Relaxed structures: CuZn(110) on Ta-ended Ta2N(10−11) (ε-Fe2N structure)

The metal film is strained to fit the substrate, and the learned potential PET-MAD placed it. DFT then relaxed the substrate's upper half and the film's two nearest planes, with the rest of the film rigid.

The strained film alone (24 Cu and 24 Zn atoms), relaxed in r2SCAN+rVV10:
48
Lattice="1.9307 -4.9132 0 12.5026 4.9132 0 0 0 28.1859" pbc="T T F"
Zn 7.206 0.541 16.012
Zn 4.543 1.165 16.092
Zn 8.801 2.596 16.137
Cu 8.173 -1.889 16.245
Zn 2.943 -0.868 16.214
Zn 12.305 -0.198 16.238
Zn 1.362 -2.962 16.27
Cu 5.527 -1.344 16.293
Cu 9.777 0.145 16.293
Cu 3.919 -3.339 16.397
Cu 0.414 -0.514 16.439
Cu 11.344 2.263 16.398
Cu 6.722 -2.309 18.301
Zn 8.363 -0.501 18.304
Zn 5.749 0.237 18.314
Cu 7.399 2.024 18.305
Zn 4.185 -1.787 18.422
Cu 10.907 -0.951 18.398
Cu 3.214 0.647 18.414
Zn 9.947 1.499 18.412
Zn 2.581 -3.956 18.474
Cu 1.629 -1.508 18.468
Cu 12.489 1.172 18.456
Zn 11.56 3.638 18.473
Cu 3.219 -2.622 20.538
Zn 5.625 -2.622 20.538
Zn 2.254 -0.165 20.538
Cu 4.659 -0.165 20.538
Zn 7.065 -0.165 20.538
Cu 9.47 -0.165 20.538
Zn 11.876 -0.165 20.538
Cu 6.099 2.291 20.538
Zn 8.505 2.291 20.538
Cu 10.91 2.291 20.538
Zn 13.316 2.291 20.538
Cu 12.351 4.748 20.538
Zn 2.499 -3.85 22.593
Cu 1.534 -1.394 22.593
Zn 3.939 -1.393 22.593
Cu 6.345 -1.393 22.593
Zn 8.75 -1.394 22.593
Cu 2.974 1.063 22.593
Zn 5.379 1.063 22.593
Cu 7.785 1.063 22.593
Zn 10.19 1.063 22.593
Cu 12.596 1.063 22.593
Cu 9.225 3.52 22.593
Zn 11.631 3.52 22.593

The substrate's slab alone (18 N and 36 Ta atoms), relaxed in r2SCAN+rVV10:
54
Lattice="1.9307 -4.9132 0 12.5026 4.9132 0 0 0 28.1859" pbc="T T F"
N 4.612 -3.585 5.5
N 9.898 1.328 5.5
Ta 4.726 1.009 5.64
Ta 11.942 1.009 5.64
Ta 2.559 -3.684 5.957
N 6.355 -0.297 6.042
N 13.572 -0.297 6.042
Ta 7.845 1.229 5.957
Ta 4.801 -1.769 6.505
Ta 10.087 3.144 6.505
N 2.665 -1.759 6.614
N 9.882 -1.759 6.614
Ta 7.747 -1.654 6.89
Ta 13.033 3.26 6.89
Ta 2.764 0.173 7.452
Ta 9.98 0.173 7.452
Ta 5.882 0.456 8.083
Ta 13.099 0.456 8.083
Ta 2.876 -2.638 8.646
Ta 8.162 2.275 8.646
N 7.955 -2.501 8.883
N 13.241 2.412 8.883
Ta 5.829 -2.422 9.107
Ta 11.115 2.491 9.107
N 2.437 0.958 9.438
N 9.654 0.958 9.438
Ta 0.966 -0.565 9.728
Ta 8.183 -0.565 9.728
N 6.045 -0.46 9.996
N 11.331 4.453 9.996
Ta 3.891 -0.363 10.254
Ta 11.107 -0.362 10.254
Ta 6.244 1.519 10.885
Ta 13.461 1.519 10.885
Ta 3.922 -3.175 11.349
Ta 9.208 1.739 11.349
Ta 6.254 -1.323 11.917
Ta 11.54 3.59 11.917
N 4.108 -1.213 12.209
N 11.325 -1.213 12.209
Ta 1.967 -1.099 12.579
Ta 9.183 -1.099 12.579
N 5.798 2.256 12.879
N 13.014 2.256 12.879
Ta 4.307 0.779 13.057
Ta 11.524 0.779 13.057
N 2.212 0.842 13.412
N 9.429 0.842 13.412
Ta 2.079 -3.953 13.543
Ta 7.365 0.961 13.543
Ta 4.386 -2.135 14.043
Ta 9.672 2.778 14.043
Ta 6.996 -1.625 14.544
Ta 12.282 3.289 14.544

The strained film alone (24 Cu and 24 Zn atoms), relaxed in r2SCAN+rVV10:
48
Lattice="1.9307 -4.9132 0 12.5026 4.9132 0 0 0 28.1859" pbc="T T F"
Zn 2.136 -3.593 16.361
Zn 3.576 -1.137 16.361
Zn 8.387 -1.137 16.361
Zn 5.016 1.32 16.361
Zn 9.827 1.32 16.361
Zn 11.267 3.777 16.361
Cu 4.542 -3.593 16.546
Cu 1.171 -1.137 16.546
Cu 5.982 -1.137 16.546
Cu 10.793 -1.137 16.546
Cu 7.422 1.32 16.546
Cu 12.233 1.32 16.546
Cu 2.858 -2.366 18.551
Zn 5.263 -2.365 18.595
Cu 7.669 -2.366 18.551
Zn 1.892 0.091 18.595
Cu 4.298 0.09 18.551
Zn 6.703 0.091 18.595
Cu 9.109 0.09 18.551
Zn 11.514 0.091 18.595
Cu 13.92 0.09 18.551
Zn 8.143 2.548 18.595
Cu 10.549 2.547 18.551
Zn 12.954 2.548 18.595
Zn 2.139 -3.595 20.657
Cu 4.545 -3.595 20.657
Cu 1.174 -1.138 20.657
Zn 3.58 -1.138 20.657
Cu 5.985 -1.138 20.657
Zn 8.391 -1.138 20.657
Cu 10.796 -1.138 20.657
Zn 5.02 1.318 20.657
Cu 7.425 1.318 20.657
Zn 9.831 1.318 20.657
Cu 12.236 1.318 20.657
Zn 11.271 3.775 20.657
Cu 2.86 -2.367 22.712
Zn 5.265 -2.367 22.712
Cu 7.671 -2.367 22.712
Zn 1.894 0.09 22.712
Cu 4.3 0.09 22.712
Zn 6.705 0.09 22.712
Cu 9.111 0.09 22.712
Zn 11.516 0.09 22.712
Cu 13.922 0.09 22.712
Zn 8.145 2.546 22.712
Cu 10.551 2.546 22.712
Zn 12.957 2.546 22.712
